Relaxed structures from a DFT study of anatase TiO2; (101) film at -0.5% biaxial strain

They can include metastable forms, forms that only their symmetry keeps from distorting, and reference structures, such as a clean host or a free molecule. Many lattices were held, and may come from another functional. Learned potentials proposed many of the starting structures, and made any amorphous part.

A crystal, started in the anatase structure (TiO2), relaxed in r2SCAN+rVV10 while clamped as a (101) film:
{"group": "C2/m", "cell": {"a": 10.197, "b": 3.756, "c": 3.786, "beta": 111.32}, "sites": [["O", "4i", 0.0834, 0.5, 0.3319], ["O", "4i", 0.1666, 0, 0.9137], ["Ti", "4i", 0.1242, 0.5, 0.8713]]}

A crystal, started in the anatase structure (TiO2), relaxed in LDA while clamped as a (101) film:
{"group": "C2/m", "cell": {"a": 10.124, "b": 3.724, "c": 3.753, "beta": 111.27}, "sites": [["O", "4i", 0.0833, 0.5, 0.3318], ["O", "4i", 0.1667, 0, 0.9132], ["Ti", "4i", 0.1242, 0.5, 0.8713]]}

A crystal, started in the anatase structure (TiO2), loosely relaxed in PBEsol while clamped as a (101) film:
{"group": "C2/m", "cell": {"a": 10.218, "b": 3.751, "c": 3.781, "beta": 111.23}, "sites": [["O", "4i", 0.0829, 0.5, 0.3313], ["O", "4i", 0.1671, 0, 0.9138], ["Ti", "4i", 0.1241, 0.5, 0.8711]]}
